Relaxed crystal structures

Ca3BiO (Pm-3m), no spin, relaxed in r2SCAN+rVV10:
{"group": "Pm-3m", "cell": {"a": 4.82}, "sites": [["Ca", "3c", 0, 0.5, 0.5], ["Bi", "1a", 0, 0, 0], ["O", "1b", 0.5, 0.5, 0.5]]}

Ca3BiN (Pm-3m), no spin, relaxed in r2SCAN+rVV10:
{"group": "Pm-3m", "cell": {"a": 4.866}, "sites": [["Ca", "3c", 0, 0.5, 0.5], ["Bi", "1a", 0, 0, 0], ["N", "1b", 0.5, 0.5, 0.5]]}

Ca7Sb3O2 (I4/mmm), relaxed in r2SCAN+rVV10:
{"group": "I4/mmm", "cell": {"a": 4.694, "c": 26.013}, "sites": [["Ca", "2a", 0, 0, 0], ["Ca", "4e", 0, 0, 0.1989], ["Ca", "8g", 0, 0.5, 0.094], ["Sb", "2b", 0, 0, 0.5], ["Sb", "4e", 0, 0, 0.3204], ["O", "4e", 0, 0, 0.0903]]}

CaO (Fm-3m), no spin, relaxed in r2SCAN+rVV10:
{"group": "Fm-3m", "cell": {"a": 4.78}, "sites": [["Ca", "4a", 0, 0, 0], ["O", "4b", 0.5, 0.5, 0.5]]}
